Relaxed structures: I41/amd Sn(100) on P4/nmm InBi(102)

8 cells of Sn(100) on 3 of InBi(102), with [010] along [2-1-1]; the film is strained by +5.0% and +3.1% in the plane and −5.0% along its normal. The learned potential PET-MAD placed the film on the substrate, for up to three pairs of terminations. DFT then relaxed up to 6 Å on each side of the interface, with the rest of the substrate held and the rest of the film rigid, and the same atoms of each slab alone.

The strained slab of I41/amd Sn(100) alone (Sn64), relaxed in r2SCAN+rVV10:
64
Lattice="4.8673 11.0201 0 -14.602 0 0 0 0 21.6" pbc="T T F"
Sn -2.574 1.202 6.774
Sn -10.086 1.299 6.773
Sn -12.902 2.572 6.761
Sn -5.841 2.685 6.769
Sn -8.655 3.957 6.776
Sn -1.571 4.057 6.776
Sn -4.387 5.331 6.762
Sn -11.925 5.436 6.766
Sn -0.139 6.711 6.774
Sn -7.654 6.81 6.777
Sn -10.469 8.083 6.763
Sn -3.407 8.191 6.766
Sn -6.221 9.464 6.775
Sn 0.861 9.566 6.773
Sn -1.951 10.84 6.762
Sn -9.494 10.948 6.766
Sn -8.417 0.536 9.334
Sn -4.237 1.953 9.336
Sn 0.102 3.291 9.333
Sn -10.324 4.708 9.335
Sn -5.983 6.047 9.334
Sn -1.807 7.465 9.336
Sn 2.534 8.802 9.332
Sn -7.889 10.219 9.334
Sn -1.185 0.567 9.444
Sn -11.47 1.922 9.441
Sn -7.268 3.322 9.444
Sn -2.952 4.678 9.443
Sn 1.25 6.077 9.443
Sn -9.036 7.431 9.444
Sn -4.834 8.832 9.443
Sn -0.518 10.187 9.442
Sn -2.585 1.199 12.223
Sn -10.069 1.283 12.222
Sn -5.628 2.577 12.223
Sn -13.111 2.66 12.222
Sn -8.67 3.954 12.223
Sn -1.551 4.038 12.222
Sn -11.712 5.332 12.223
Sn -4.593 5.415 12.222
Sn -0.152 6.709 12.223
Sn -7.635 6.793 12.222
Sn -3.194 8.087 12.223
Sn -10.677 8.17 12.222
Sn -6.236 9.464 12.223
Sn 0.883 9.548 12.222
Sn -9.278 10.842 12.223
Sn -2.159 10.925 12.222
Sn -1.128 0.544 14.839
Sn -8.491 0.571 14.838
Sn -11.533 1.949 14.838
Sn -4.17 1.921 14.839
Sn -7.212 3.299 14.839
Sn 0.027 3.326 14.838
Sn -10.254 4.677 14.839
Sn -3.015 4.704 14.838
Sn -6.057 6.081 14.838
Sn 1.306 6.054 14.839
Sn -1.736 7.432 14.839
Sn -9.099 7.459 14.838
Sn -4.779 8.809 14.839
Sn 2.461 8.836 14.838
Sn -7.821 10.187 14.839
Sn -0.581 10.214 14.838
